Relaxed surfaces of Fe6GaAl (Cmmm)

Miller indices refer to the conventional cell with roughly a = 7.3 Å, b = 10.3 Å, c = 10.3 Å. A slab's termination, or an adsorbate's site, needn't be the most stable one. Unless it was free, the lattice is the bulk crystal's, which may come from another functional.

A (130) slab (12 Al, 72 Fe and 12 Ga atoms, net moment 174.2 μB), relaxed in RPBE with the first 48 atoms held:
96
Lattice="10.4335 0 0 0 12.2371 0 0 0 23.1854" pbc="T T F"
Fe 1.262 1.235 5.974
Fe 3.957 1.236 5.976
Fe 6.477 1.236 5.976
Fe 9.172 1.235 5.974
Al 2.61 3.455 6.036
Al 7.824 3.455 6.036
Fe 0 3.367 6.259
Fe 5.217 3.357 6.262
Fe 1.323 5.597 6.696
Fe 3.891 5.592 6.702
Fe 6.542 5.592 6.702
Fe 9.11 5.597 6.696
Ga 0 7.831 6.735
Al 5.217 7.813 6.82
Fe 2.608 7.737 7.071
Fe 7.826 7.737 7.071
Fe 1.255 9.99 7.454
Fe 3.961 9.991 7.453
Fe 6.472 9.991 7.453
Fe 9.179 9.99 7.454
Ga 2.609 12.157 7.711
Ga 7.825 12.157 7.711
Fe 0 12.208 7.792
Fe 5.217 12.216 7.801
Fe 1.325 2.23 8.178
Fe 3.893 2.232 8.184
Fe 6.541 2.232 8.184
Fe 9.109 2.23 8.178
Ga 0 4.449 8.573
Fe 2.611 4.448 8.571
Al 5.217 4.447 8.569
Fe 7.823 4.448 8.571
Fe 1.306 6.678 8.971
Fe 3.914 6.673 8.966
Fe 6.52 6.673 8.966
Fe 9.128 6.678 8.971
Fe 0 8.9 9.362
Al 2.616 8.9 9.362
Fe 5.217 8.9 9.362
Al 7.818 8.9 9.362
Fe 1.306 11.121 9.753
Fe 3.914 11.126 9.758
Fe 6.52 11.126 9.758
Fe 9.128 11.121 9.753
Ga 0 1.113 10.151
Fe 2.611 1.114 10.153
Al 5.217 1.115 10.155
Fe 7.823 1.114 10.153
Fe 1.302 3.355 10.53
Fe 3.918 3.352 10.521
Fe 6.515 3.352 10.521
Fe 9.132 3.355 10.53
Ga 2.611 5.552 10.947
Ga 7.823 5.552 10.947
Fe 0 5.563 10.982
Fe 5.217 5.56 10.979
Fe 1.302 7.775 11.34
Fe 3.922 7.772 11.348
Fe 6.511 7.772 11.348
Fe 9.132 7.775 11.34
Ga 0 10.014 11.693
Fe 2.611 10.023 11.73
Al 5.217 10.012 11.694
Fe 7.822 10.023 11.73
Fe 1.314 12.234 12.119
Fe 3.903 12.233 12.116
Fe 6.53 12.233 12.116
Fe 9.12 12.234 12.119
Al 2.613 2.251 12.445
Al 7.821 2.251 12.445
Fe 0 2.255 12.452
Fe 5.217 2.255 12.456
Fe 1.283 4.47 12.95
Fe 3.92 4.473 12.949
Fe 6.513 4.473 12.949
Fe 9.151 4.47 12.95
Fe 2.605 6.692 13.262
Fe 7.829 6.692 13.262
Al 5.217 6.655 13.506
Ga 0 6.672 13.556
Fe 1.336 8.906 13.606
Fe 3.886 8.901 13.602
Fe 6.548 8.901 13.602
Fe 9.098 8.906 13.606
Fe 0 11.193 14.016
Fe 5.217 11.198 14.002
Fe 1.288 1.122 14.349
Fe 9.146 1.122 14.349
Ga 2.612 11.091 14.329
Ga 7.821 11.091 14.329
Fe 3.935 1.139 14.36
Fe 6.499 1.139 14.36
Fe 2.6 3.327 14.737
Fe 7.834 3.327 14.737
Ga 0 3.29 14.904
Al 5.217 3.333 14.851

A (130) slab with H added as an adsorbate (12 Al, 72 Fe, 12 Ga and 1 H atoms, net moment 173.6 μB), relaxed in RPBE with the first 48 atoms held:
97
Lattice="10.4335 0 0 0 12.2371 0 0 0 23.1854" pbc="T T F"
Ga 0 3.298 5.787
Al 5.217 3.34 5.841
Fe 2.599 3.341 5.956
Fe 7.835 3.341 5.956
Fe 1.287 1.12 6.328
Fe 3.936 1.136 6.319
Fe 6.497 1.136 6.319
Fe 9.147 1.12 6.328
Ga 2.613 11.09 6.361
Ga 7.821 11.09 6.361
Fe 0 11.197 6.663
Fe 5.217 11.201 6.678
Fe 1.339 8.902 7.078
Fe 3.883 8.899 7.083
Fe 6.551 8.899 7.083
Fe 9.094 8.902 7.078
Ga 0 6.671 7.152
Al 5.217 6.657 7.206
Fe 2.606 6.696 7.437
Fe 7.828 6.696 7.437
Fe 1.283 4.473 7.751
Fe 3.921 4.475 7.75
Fe 6.512 4.475 7.75
Fe 9.151 4.473 7.751
Fe 0 2.25 8.223
Al 2.613 2.241 8.229
Fe 5.217 2.25 8.221
Al 7.82 2.241 8.229
Fe 1.306 0.003 8.568
Fe 9.128 0.003 8.568
Fe 3.914 12.235 8.573
Fe 6.52 12.235 8.573
Ga 0 10.01 8.966
Fe 2.611 10.01 8.968
Al 5.217 10.009 8.97
Fe 7.823 10.01 8.968
Fe 1.306 7.787 9.361
Fe 3.914 7.788 9.354
Fe 6.52 7.788 9.354
Fe 9.128 7.787 9.361
Fe 0 5.562 9.75
Ga 2.613 5.562 9.75
Fe 5.217 5.562 9.75
Ga 7.821 5.562 9.75
Fe 1.306 3.337 10.139
Fe 3.914 3.336 10.146
Fe 6.52 3.336 10.146
Fe 9.128 3.337 10.139
Ga 0 1.108 10.557
Fe 2.611 1.106 10.557
Al 5.217 1.115 10.551
Fe 7.823 1.106 10.557
Fe 1.31 11.12 10.935
Fe 3.911 11.129 10.929
Fe 6.522 11.129 10.929
Fe 9.124 11.12 10.935
Fe 0 8.881 11.341
Al 2.613 8.899 11.308
Fe 5.217 8.889 11.346
Al 7.821 8.899 11.308
Fe 1.297 6.685 11.721
Fe 3.929 6.689 11.715
Fe 6.504 6.689 11.715
Fe 9.136 6.685 11.721
Ga 0 4.444 12.078
Al 5.217 4.442 12.096
Fe 2.604 4.457 12.118
Fe 7.829 4.457 12.118
Fe 1.32 2.232 12.517
Fe 3.889 2.238 12.505
Fe 6.544 2.238 12.505
Fe 9.114 2.232 12.517
Fe 0 12.206 12.9
Fe 5.217 12.215 12.892
Ga 2.61 12.16 12.984
Ga 7.823 12.16 12.984
Fe 1.256 9.995 13.233
Fe 3.961 9.989 13.236
Fe 6.473 9.989 13.236
Fe 9.177 9.995 13.233
Fe 2.602 7.731 13.6
Fe 7.831 7.731 13.6
Ga 0 7.842 13.933
Al 5.217 7.808 13.88
Fe 1.289 5.583 14.018
Fe 3.877 5.59 13.969
Fe 6.556 5.59 13.969
Fe 9.145 5.583 14.018
Fe 0 3.395 14.421
Fe 5.217 3.357 14.425
Al 2.611 3.443 14.629
Al 7.823 3.443 14.629
Fe 1.238 1.231 14.716
Fe 3.97 1.237 14.713
Fe 6.464 1.237 14.713
Fe 9.196 1.231 14.716
H 0 5.024 15.139

A (130) slab with Cl added as an adsorbate (12 Al, 1 Cl, 72 Fe and 12 Ga atoms, net moment 174.3 μB), relaxed in RPBE with the first 48 atoms held:
97
Lattice="10.4335 0 0 0 12.2371 0 0 0 23.1854" pbc="T T F"
Ga 0 3.298 5.787
Al 5.217 3.34 5.841
Fe 2.599 3.341 5.956
Fe 7.835 3.341 5.956
Fe 1.287 1.12 6.328
Fe 3.936 1.136 6.319
Fe 6.497 1.136 6.319
Fe 9.147 1.12 6.328
Ga 2.613 11.09 6.361
Ga 7.821 11.09 6.361
Fe 0 11.197 6.663
Fe 5.217 11.201 6.678
Fe 1.339 8.902 7.078
Fe 3.883 8.899 7.083
Fe 6.551 8.899 7.083
Fe 9.094 8.902 7.078
Ga 0 6.671 7.152
Al 5.217 6.657 7.206
Fe 2.606 6.696 7.437
Fe 7.828 6.696 7.437
Fe 1.283 4.473 7.751
Fe 3.921 4.475 7.75
Fe 6.512 4.475 7.75
Fe 9.151 4.473 7.751
Fe 0 2.25 8.223
Al 2.613 2.241 8.229
Fe 5.217 2.25 8.221
Al 7.82 2.241 8.229
Fe 1.306 0.003 8.568
Fe 9.128 0.003 8.568
Fe 3.914 12.235 8.573
Fe 6.52 12.235 8.573
Ga 0 10.01 8.966
Fe 2.611 10.01 8.968
Al 5.217 10.009 8.97
Fe 7.823 10.01 8.968
Fe 1.306 7.787 9.361
Fe 3.914 7.788 9.354
Fe 6.52 7.788 9.354
Fe 9.128 7.787 9.361
Fe 0 5.562 9.75
Ga 2.613 5.562 9.75
Fe 5.217 5.562 9.75
Ga 7.821 5.562 9.75
Fe 1.306 3.337 10.139
Fe 3.914 3.336 10.146
Fe 6.52 3.336 10.146
Fe 9.128 3.337 10.139
Fe 7.821 1.105 10.549
Ga 0.003 1.114 10.561
Fe 2.613 1.118 10.572
Al 5.215 1.12 10.555
Fe 1.308 11.126 10.936
Fe 3.912 11.133 10.93
Fe 6.521 11.134 10.928
Fe 9.125 11.128 10.935
Fe 0.001 8.889 11.339
Al 2.613 8.903 11.302
Fe 5.216 8.89 11.339
Al 7.82 8.904 11.304
Fe 1.296 6.693 11.71
Fe 3.924 6.69 11.714
Fe 6.507 6.694 11.715
Fe 9.14 6.697 11.712
Fe 2.609 4.435 12.114
Al 5.218 4.448 12.084
Fe 7.825 4.462 12.112
Ga 10.432 4.45 12.078
Fe 6.551 2.244 12.5
Fe 9.099 2.241 12.504
Fe 1.31 2.221 12.557
Fe 3.907 2.225 12.552
Fe 0.012 12.222 12.915
Fe 5.202 12.229 12.904
Ga 2.608 12.178 12.983
Ga 7.823 12.16 12.99
Fe 1.263 9.997 13.226
Fe 3.95 9.997 13.225
Fe 6.474 9.997 13.22
Fe 9.177 9.996 13.221
Fe 7.825 7.746 13.603
Fe 2.607 7.754 13.604
Al 5.218 7.825 13.875
Fe 1.314 5.612 13.968
Fe 3.897 5.607 13.961
Fe 6.542 5.6 13.973
Fe 9.109 5.606 13.983
Ga 10.431 7.842 13.957
Fe 0.011 3.383 14.404
Fe 5.198 3.375 14.403
Al 2.606 3.481 14.601
Al 7.821 3.47 14.641
Fe 6.443 1.258 14.691
Fe 9.199 1.26 14.693
Fe 1.328 1.214 14.85
Fe 3.882 1.214 14.851
Cl 2.605 0.486 16.667

A (130) slab (12 Al, 72 Fe and 12 Ga atoms, net moment 174.3 μB), relaxed in RPBE with the first 48 atoms held:
96
Lattice="10.4335 0 0 0 12.2371 0 0 0 23.1854" pbc="T T F"
Ga 0 3.298 5.787
Al 5.217 3.34 5.841
Fe 2.599 3.341 5.956
Fe 7.835 3.341 5.956
Fe 1.287 1.12 6.328
Fe 3.936 1.136 6.319
Fe 6.497 1.136 6.319
Fe 9.147 1.12 6.328
Ga 2.613 11.09 6.361
Ga 7.821 11.09 6.361
Fe 0 11.197 6.663
Fe 5.217 11.201 6.678
Fe 1.339 8.902 7.078
Fe 3.883 8.899 7.083
Fe 6.551 8.899 7.083
Fe 9.094 8.902 7.078
Ga 0 6.671 7.152
Al 5.217 6.657 7.206
Fe 2.606 6.696 7.437
Fe 7.828 6.696 7.437
Fe 1.283 4.473 7.751
Fe 3.921 4.475 7.75
Fe 6.512 4.475 7.75
Fe 9.151 4.473 7.751
Fe 0 2.25 8.223
Al 2.613 2.241 8.229
Fe 5.217 2.25 8.221
Al 7.82 2.241 8.229
Fe 1.306 0.003 8.568
Fe 9.128 0.003 8.568
Fe 3.914 12.235 8.573
Fe 6.52 12.235 8.573
Ga 0 10.01 8.966
Fe 2.611 10.01 8.968
Al 5.217 10.009 8.97
Fe 7.823 10.01 8.968
Fe 1.306 7.787 9.361
Fe 3.914 7.788 9.354
Fe 6.52 7.788 9.354
Fe 9.128 7.787 9.361
Fe 0 5.562 9.75
Ga 2.613 5.562 9.75
Fe 5.217 5.562 9.75
Ga 7.821 5.562 9.75
Fe 1.306 3.337 10.139
Fe 3.914 3.336 10.146
Fe 6.52 3.336 10.146
Fe 9.128 3.337 10.139
Ga 0 1.109 10.56
Fe 2.612 1.105 10.558
Al 5.217 1.115 10.553
Fe 7.821 1.104 10.555
Fe 1.309 11.122 10.938
Fe 3.911 11.128 10.932
Fe 6.522 11.129 10.931
Fe 9.123 11.122 10.937
Fe 0.001 8.887 11.344
Al 2.613 8.899 11.308
Fe 5.215 8.887 11.344
Al 7.819 8.899 11.307
Fe 1.295 6.691 11.714
Fe 3.925 6.687 11.718
Fe 6.505 6.689 11.718
Fe 9.14 6.693 11.716
Fe 2.609 4.449 12.117
Al 5.217 4.442 12.093
Ga 10.432 4.445 12.085
Fe 7.824 4.454 12.116
Fe 1.324 2.231 12.518
Fe 3.893 2.235 12.514
Fe 6.543 2.237 12.51
Fe 9.106 2.234 12.513
Fe -0.001 12.206 12.909
Fe 5.215 12.215 12.899
Ga 2.608 12.153 12.994
Ga 7.823 12.152 12.995
Fe 1.258 9.985 13.236
Fe 3.954 9.985 13.235
Fe 6.475 9.984 13.231
Fe 9.175 9.984 13.232
Fe 2.607 7.739 13.608
Fe 7.824 7.736 13.608
Al 5.215 7.812 13.881
Fe 1.316 5.595 13.981
Fe 3.894 5.59 13.974
Fe 6.536 5.59 13.976
Fe 9.114 5.596 13.984
Ga -0.001 7.83 13.963
Fe 5.214 3.369 14.42
Fe 10.432 3.379 14.419
Fe 1.259 1.241 14.722
Fe 3.955 1.243 14.72
Fe 6.472 1.246 14.718
Fe 9.17 1.246 14.719
Al 2.606 3.463 14.659
Al 7.822 3.465 14.657

A (130) slab with H added as an adsorbate (12 Al, 72 Fe, 12 Ga and 1 H atoms, net moment 182.6 μB), relaxed in r2SCAN with the first 48 atoms held:
97
Lattice="10.2975 0 0 0 12.0827 0 0 0 23.0664" pbc="T T F"
Ga 0 8.837 5.782
Al 5.149 8.776 5.805
Fe 2.553 8.769 5.929
Fe 7.744 8.769 5.929
Fe 1.264 10.979 6.309
Fe 3.889 10.954 6.294
Fe 6.408 10.954 6.294
Fe 9.034 10.979 6.309
Ga 2.579 1.131 6.35
Ga 7.719 1.131 6.35
Fe 0 1.034 6.643
Fe 5.149 1.028 6.659
Fe 1.311 3.302 7.05
Fe 8.986 3.302 7.05
Fe 3.833 3.309 7.052
Fe 6.464 3.309 7.052
Ga 0 5.498 7.137
Al 5.149 5.518 7.158
Fe 2.568 5.489 7.409
Fe 7.729 5.489 7.409
Fe 1.262 7.673 7.718
Fe 3.868 7.674 7.713
Fe 6.43 7.674 7.713
Fe 9.036 7.673 7.718
Fe 0 9.866 8.19
Al 2.578 9.873 8.191
Fe 5.149 9.862 8.178
Al 7.72 9.873 8.191
Fe 1.287 0 8.532
Fe 3.861 0.005 8.536
Fe 6.436 0.005 8.536
Fe 9.01 0 8.532
Ga 0 2.2 8.926
Fe 2.574 2.2 8.925
Al 5.149 2.202 8.93
Fe 7.724 2.2 8.925
Fe 1.287 4.396 9.313
Fe 3.861 4.396 9.308
Fe 6.436 4.396 9.308
Fe 9.01 4.396 9.313
Fe 0 6.592 9.699
Ga 2.577 6.592 9.699
Fe 5.149 6.592 9.699
Ga 7.721 6.592 9.699
Fe 1.287 8.789 10.084
Fe 3.861 8.788 10.09
Fe 6.436 8.788 10.09
Fe 9.01 8.789 10.084
Ga 0 10.986 10.499
Fe 2.572 10.984 10.502
Al 5.149 10.978 10.492
Fe 7.725 10.984 10.502
Fe 1.287 1.101 10.868
Fe 3.86 1.092 10.865
Fe 6.438 1.092 10.865
Fe 9.01 1.101 10.868
Al 2.579 3.287 11.242
Al 7.718 3.287 11.242
Fe 0 3.312 11.283
Fe 5.149 3.302 11.297
Fe 1.28 5.492 11.643
Fe 3.876 5.483 11.643
Fe 6.421 5.483 11.643
Fe 9.017 5.492 11.643
Ga 0 7.697 11.996
Al 5.149 7.701 12.014
Fe 2.564 7.687 12.051
Fe 7.733 7.687 12.051
Fe 1.294 9.872 12.449
Fe 3.84 9.872 12.439
Fe 6.457 9.872 12.439
Fe 9.003 9.872 12.449
Fe 0 0.018 12.813
Fe 5.149 0.016 12.805
Ga 2.574 0.061 12.867
Ga 7.724 0.061 12.867
Fe 1.249 2.187 13.169
Fe 3.904 2.187 13.18
Fe 6.393 2.187 13.18
Fe 9.049 2.187 13.169
Fe 2.559 4.446 13.484
Fe 7.739 4.446 13.484
Ga 0 4.339 13.828
Al 5.149 4.378 13.807
Fe 1.265 6.595 13.936
Fe 3.818 6.595 13.881
Fe 6.479 6.595 13.881
Fe 9.032 6.595 13.936
Fe 0 8.731 14.331
Fe 5.149 8.795 14.326
Al 2.585 8.716 14.583
Al 7.713 8.716 14.583
Fe 1.269 10.916 14.624
Fe 3.869 10.93 14.628
Fe 6.428 10.93 14.628
Fe 9.029 10.916 14.624
H 0 7.124 15.062

A (130) slab with H added as an adsorbate (12 Al, 72 Fe, 12 Ga and 1 H atoms, net moment 182.6 μB), relaxed in r2SCAN with the first 48 atoms held:
97
Lattice="10.2975 0 0 0 12.0827 0 0 0 23.0664" pbc="T T F"
Fe 1.277 10.922 5.949
Fe 3.872 10.925 5.947
Fe 6.426 10.925 5.947
Fe 9.02 10.922 5.949
Al 2.574 8.704 5.973
Al 7.724 8.704 5.973
Fe 0 8.773 6.247
Fe 5.149 8.779 6.239
Ga 0 4.357 6.722
Fe 1.305 6.58 6.662
Fe 3.827 6.586 6.673
Fe 6.471 6.586 6.673
Fe 8.992 6.58 6.662
Al 5.149 4.375 6.777
Fe 2.568 4.443 7.06
Fe 7.73 4.443 7.06
Fe 1.248 2.2 7.406
Fe 3.902 2.199 7.4
Fe 6.395 2.199 7.4
Fe 9.05 2.2 7.406
Ga 2.575 0.069 7.706
Ga 7.722 0.069 7.706
Fe 0 0.024 7.764
Fe 5.149 0.019 7.77
Fe 1.303 9.881 8.13
Fe 3.845 9.878 8.133
Fe 6.452 9.878 8.133
Fe 8.995 9.881 8.13
Ga 0 7.691 8.535
Fe 2.574 7.691 8.536
Al 5.149 7.693 8.531
Fe 7.724 7.691 8.536
Fe 1.287 5.491 8.929
Fe 3.861 5.495 8.925
Fe 6.436 5.495 8.925
Fe 9.01 5.491 8.929
Fe 0 3.296 9.315
Al 2.58 3.296 9.315
Fe 5.149 3.296 9.315
Al 7.717 3.296 9.315
Fe 1.287 1.101 9.701
Fe 3.861 1.097 9.704
Fe 6.436 1.097 9.704
Fe 9.01 1.101 9.701
Ga 0 10.984 10.094
Fe 2.574 10.984 10.094
Al 5.149 10.982 10.098
Fe 7.724 10.984 10.094
Fe 1.283 8.772 10.466
Fe 3.864 8.778 10.461
Fe 6.433 8.778 10.461
Fe 9.014 8.772 10.466
Fe 0 6.593 10.916
Ga 2.575 6.606 10.883
Fe 5.149 6.604 10.929
Ga 7.722 6.606 10.883
Fe 1.291 4.401 11.282
Fe 3.868 4.416 11.283
Fe 6.429 4.416 11.283
Fe 9.006 4.401 11.282
Ga 0 2.196 11.604
Al 5.149 2.198 11.621
Fe 2.57 2.197 11.66
Fe 7.727 2.197 11.66
Fe 1.288 0.01 12.041
Fe 3.848 0.002 12.036
Fe 6.45 0.002 12.036
Fe 9.009 0.01 12.041
Fe 0 9.863 12.364
Al 2.575 9.865 12.365
Fe 5.149 9.854 12.381
Al 7.722 9.865 12.365
Fe 1.263 7.682 12.868
Fe 3.867 7.678 12.878
Fe 6.431 7.678 12.878
Fe 9.034 7.682 12.868
Fe 2.563 5.489 13.173
Fe 7.735 5.489 13.173
Ga 0 5.515 13.422
Al 5.149 5.512 13.44
Fe 3.819 3.301 13.514
Fe 6.479 3.301 13.514
Fe 1.262 3.281 13.555
Fe 9.036 3.281 13.555
Fe 5.149 1.022 13.9
Fe 0 1.101 13.929
Ga 2.596 1.117 14.196
Ga 7.702 1.117 14.196
Fe 1.261 10.996 14.24
Fe 9.037 10.996 14.24
Fe 3.887 10.941 14.267
Fe 6.411 10.941 14.267
H 0 2.72 14.669
Fe 2.55 8.789 14.653
Fe 7.747 8.789 14.653
Al 5.149 8.778 14.776
Ga 0 8.866 14.789

A (130) slab (12 Al, 72 Fe and 12 Ga atoms, net moment 183.3 μB), relaxed in r2SCAN with the first 48 atoms held:
96
Lattice="10.2975 0 0 0 12.0827 0 0 0 23.0664" pbc="T T F"
Fe 1.277 10.922 5.949
Fe 3.872 10.925 5.947
Fe 6.426 10.925 5.947
Fe 9.02 10.922 5.949
Al 2.574 8.704 5.973
Al 7.724 8.704 5.973
Fe 0 8.773 6.247
Fe 5.149 8.779 6.239
Ga 0 4.357 6.722
Fe 1.305 6.58 6.662
Fe 3.827 6.586 6.673
Fe 6.471 6.586 6.673
Fe 8.992 6.58 6.662
Al 5.149 4.375 6.777
Fe 2.568 4.443 7.06
Fe 7.73 4.443 7.06
Fe 1.248 2.2 7.406
Fe 3.902 2.199 7.4
Fe 6.395 2.199 7.4
Fe 9.05 2.2 7.406
Ga 2.575 0.069 7.706
Ga 7.722 0.069 7.706
Fe 0 0.024 7.764
Fe 5.149 0.019 7.77
Fe 1.303 9.881 8.13
Fe 3.845 9.878 8.133
Fe 6.452 9.878 8.133
Fe 8.995 9.881 8.13
Ga 0 7.691 8.535
Fe 2.574 7.691 8.536
Al 5.149 7.693 8.531
Fe 7.724 7.691 8.536
Fe 1.287 5.491 8.929
Fe 3.861 5.495 8.925
Fe 6.436 5.495 8.925
Fe 9.01 5.491 8.929
Fe 0 3.296 9.315
Al 2.58 3.296 9.315
Fe 5.149 3.296 9.315
Al 7.717 3.296 9.315
Fe 1.287 1.101 9.701
Fe 3.861 1.097 9.704
Fe 6.436 1.097 9.704
Fe 9.01 1.101 9.701
Ga 0 10.984 10.094
Fe 2.574 10.984 10.094
Al 5.149 10.982 10.098
Fe 7.724 10.984 10.094
Fe 1.284 8.773 10.466
Fe 3.866 8.778 10.462
Fe 6.432 8.778 10.462
Fe 9.013 8.773 10.466
Fe 0 6.599 10.923
Ga 2.576 6.608 10.885
Fe 5.149 6.602 10.93
Ga 7.722 6.608 10.885
Fe 1.288 4.411 11.274
Fe 3.866 4.415 11.287
Fe 6.432 4.415 11.287
Fe 9.01 4.411 11.274
Ga 0 2.196 11.618
Al 5.149 2.197 11.62
Fe 2.576 2.189 11.657
Fe 7.721 2.189 11.657
Fe 1.296 0.004 12.037
Fe 3.848 0 12.042
Fe 6.449 0 12.042
Fe 9.001 0.004 12.037
Fe 0 9.86 12.365
Al 2.577 9.861 12.367
Fe 5.149 9.855 12.384
Al 7.721 9.861 12.367
Fe 1.261 7.679 12.874
Fe 3.867 7.679 12.878
Fe 6.431 7.679 12.878
Fe 9.037 7.679 12.874
Fe 2.568 5.497 13.178
Fe 7.729 5.497 13.178
Al 5.149 5.522 13.446
Fe 1.31 3.299 13.517
Fe 3.837 3.306 13.519
Fe 6.461 3.306 13.519
Fe 8.988 3.299 13.517
Ga 0 5.498 13.456
Fe 0 1.036 13.916
Fe 5.149 1.026 13.901
Ga 2.579 1.128 14.226
Ga 7.719 1.128 14.226
Fe 1.267 10.975 14.247
Fe 9.031 10.975 14.247
Fe 3.887 10.946 14.272
Fe 6.41 10.946 14.272
Fe 2.554 8.787 14.654
Fe 7.744 8.787 14.654
Al 5.149 8.779 14.777
Ga 0 8.851 14.8

A (130) slab with Cl added as an adsorbate (12 Al, 1 Cl, 72 Fe and 12 Ga atoms, net moment 182.4 μB), relaxed in r2SCAN with the first 48 atoms held:
97
Lattice="10.2975 0 0 0 12.0827 0 0 0 23.0664" pbc="T T F"
Ga 0 8.837 5.782
Al 5.149 8.776 5.805
Fe 2.553 8.769 5.929
Fe 7.744 8.769 5.929
Fe 1.264 10.979 6.309
Fe 3.889 10.954 6.294
Fe 6.408 10.954 6.294
Fe 9.034 10.979 6.309
Ga 2.579 1.131 6.35
Ga 7.719 1.131 6.35
Fe 0 1.034 6.643
Fe 5.149 1.028 6.659
Fe 1.311 3.302 7.05
Fe 8.986 3.302 7.05
Fe 3.833 3.309 7.052
Fe 6.464 3.309 7.052
Ga 0 5.498 7.137
Al 5.149 5.518 7.158
Fe 2.568 5.489 7.409
Fe 7.729 5.489 7.409
Fe 1.262 7.673 7.718
Fe 3.868 7.674 7.713
Fe 6.43 7.674 7.713
Fe 9.036 7.673 7.718
Fe 0 9.866 8.19
Al 2.578 9.873 8.191
Fe 5.149 9.862 8.178
Al 7.72 9.873 8.191
Fe 1.287 0 8.532
Fe 3.861 0.005 8.536
Fe 6.436 0.005 8.536
Fe 9.01 0 8.532
Ga 0 2.2 8.926
Fe 2.574 2.2 8.925
Al 5.149 2.202 8.93
Fe 7.724 2.2 8.925
Fe 1.287 4.396 9.313
Fe 3.861 4.396 9.308
Fe 6.436 4.396 9.308
Fe 9.01 4.396 9.313
Fe 0 6.592 9.699
Ga 2.577 6.592 9.699
Fe 5.149 6.592 9.699
Ga 7.721 6.592 9.699
Fe 1.287 8.789 10.084
Fe 3.861 8.788 10.09
Fe 6.436 8.788 10.09
Fe 9.01 8.789 10.084
Ga 0.001 10.981 10.499
Fe 2.575 10.977 10.505
Al 5.147 10.973 10.493
Fe 7.722 10.986 10.494
Fe 1.286 1.095 10.868
Fe 3.862 1.088 10.863
Fe 6.433 1.088 10.864
Fe 9.011 1.096 10.87
Al 2.578 3.281 11.234
Al 7.718 3.284 11.237
Fe 0.001 3.305 11.285
Fe 5.146 3.301 11.29
Fe 1.283 5.48 11.637
Fe 3.868 5.479 11.643
Fe 6.422 5.478 11.64
Fe 9.022 5.479 11.637
Fe 2.569 7.703 12.039
Al 5.149 7.694 12.011
Fe 7.727 7.684 12.045
Ga 10.293 7.691 12.003
Fe 6.459 9.867 12.434
Fe 8.989 9.872 12.434
Fe 1.294 9.884 12.468
Fe 3.849 9.881 12.466
Fe 0.009 0.006 12.821
Fe 5.132 0.001 12.813
Ga 2.572 0.041 12.862
Ga 7.718 0.06 12.871
Fe 1.249 2.177 13.16
Fe 3.896 2.178 13.164
Fe 6.397 2.183 13.161
Fe 9.046 2.183 13.159
Fe 2.565 4.399 13.495
Fe 7.732 4.436 13.49
Al 5.152 4.356 13.807
Ga 10.293 4.334 13.858
Fe 1.289 6.552 13.883
Fe 3.824 6.556 13.868
Fe 6.468 6.577 13.881
Fe 8.991 6.568 13.912
Fe 0.008 8.764 14.305
Fe 5.118 8.778 14.318
Al 2.563 8.663 14.529
Al 7.715 8.694 14.585
Fe 6.393 10.905 14.61
Fe 9.032 10.9 14.609
Fe 1.308 10.926 14.719
Fe 3.814 10.925 14.724
Cl 2.561 11.704 16.502

A (130) slab (12 Al, 72 Fe and 12 Ga atoms, net moment 183.3 μB), relaxed in r2SCAN with the first 48 atoms held:
96
Lattice="10.2975 0 0 0 12.0827 0 0 0 23.0664" pbc="T T F"
Ga 0 8.837 5.782
Al 5.149 8.776 5.805
Fe 2.553 8.769 5.929
Fe 7.744 8.769 5.929
Fe 1.264 10.979 6.309
Fe 3.889 10.954 6.294
Fe 6.408 10.954 6.294
Fe 9.034 10.979 6.309
Ga 2.579 1.131 6.35
Ga 7.719 1.131 6.35
Fe 0 1.034 6.643
Fe 5.149 1.028 6.659
Fe 1.311 3.302 7.05
Fe 8.986 3.302 7.05
Fe 3.833 3.309 7.052
Fe 6.464 3.309 7.052
Ga 0 5.498 7.137
Al 5.149 5.518 7.158
Fe 2.568 5.489 7.409
Fe 7.729 5.489 7.409
Fe 1.262 7.673 7.718
Fe 3.868 7.674 7.713
Fe 6.43 7.674 7.713
Fe 9.036 7.673 7.718
Fe 0 9.866 8.19
Al 2.578 9.873 8.191
Fe 5.149 9.862 8.178
Al 7.72 9.873 8.191
Fe 1.287 0 8.532
Fe 3.861 0.005 8.536
Fe 6.436 0.005 8.536
Fe 9.01 0 8.532
Ga 0 2.2 8.926
Fe 2.574 2.2 8.925
Al 5.149 2.202 8.93
Fe 7.724 2.2 8.925
Fe 1.287 4.396 9.313
Fe 3.861 4.396 9.308
Fe 6.436 4.396 9.308
Fe 9.01 4.396 9.313
Fe 0 6.592 9.699
Ga 2.577 6.592 9.699
Fe 5.149 6.592 9.699
Ga 7.721 6.592 9.699
Fe 1.287 8.789 10.084
Fe 3.861 8.788 10.09
Fe 6.436 8.788 10.09
Fe 9.01 8.789 10.084
Ga -0.001 10.984 10.5
Fe 2.575 10.986 10.5
Al 5.148 10.976 10.494
Fe 7.722 10.983 10.501
Fe 1.287 1.099 10.87
Fe 3.859 1.092 10.867
Fe 6.436 1.09 10.864
Fe 9.007 1.098 10.869
Al 2.578 3.285 11.241
Al 7.717 3.286 11.24
Fe 5.148 3.301 11.296
Fe 10.296 3.306 11.29
Fe 1.277 5.483 11.637
Fe 3.873 5.482 11.643
Fe 6.424 5.484 11.642
Fe 9.02 5.484 11.639
Fe 2.568 7.69 12.045
Al 5.148 7.698 12.015
Fe 7.727 7.695 12.049
Ga 10.293 7.696 12.009
Fe 1.302 9.874 12.45
Fe 3.839 9.87 12.449
Fe 6.451 9.871 12.444
Fe 8.994 9.877 12.443
Fe 5.141 0.014 12.805
Fe 10.294 0.019 12.812
Ga 2.57 0.062 12.875
Ga 7.717 0.062 12.873
Fe 1.247 2.188 13.174
Fe 3.896 2.189 13.18
Fe 6.394 2.189 13.174
Fe 9.045 2.187 13.171
Fe 2.564 4.425 13.49
Fe 7.731 4.436 13.488
Al 5.149 4.371 13.807
Ga 10.294 4.349 13.853
Fe 1.288 6.578 13.898
Fe 3.823 6.583 13.884
Fe 6.467 6.592 13.886
Fe 8.988 6.578 13.917
Fe 5.139 8.78 14.331
Fe 10.285 8.767 14.317
Al 2.562 8.694 14.612
Al 7.714 8.706 14.607
Fe 1.267 10.914 14.629
Fe 3.855 10.916 14.634
Fe 6.411 10.922 14.631
Fe 9.012 10.919 14.629
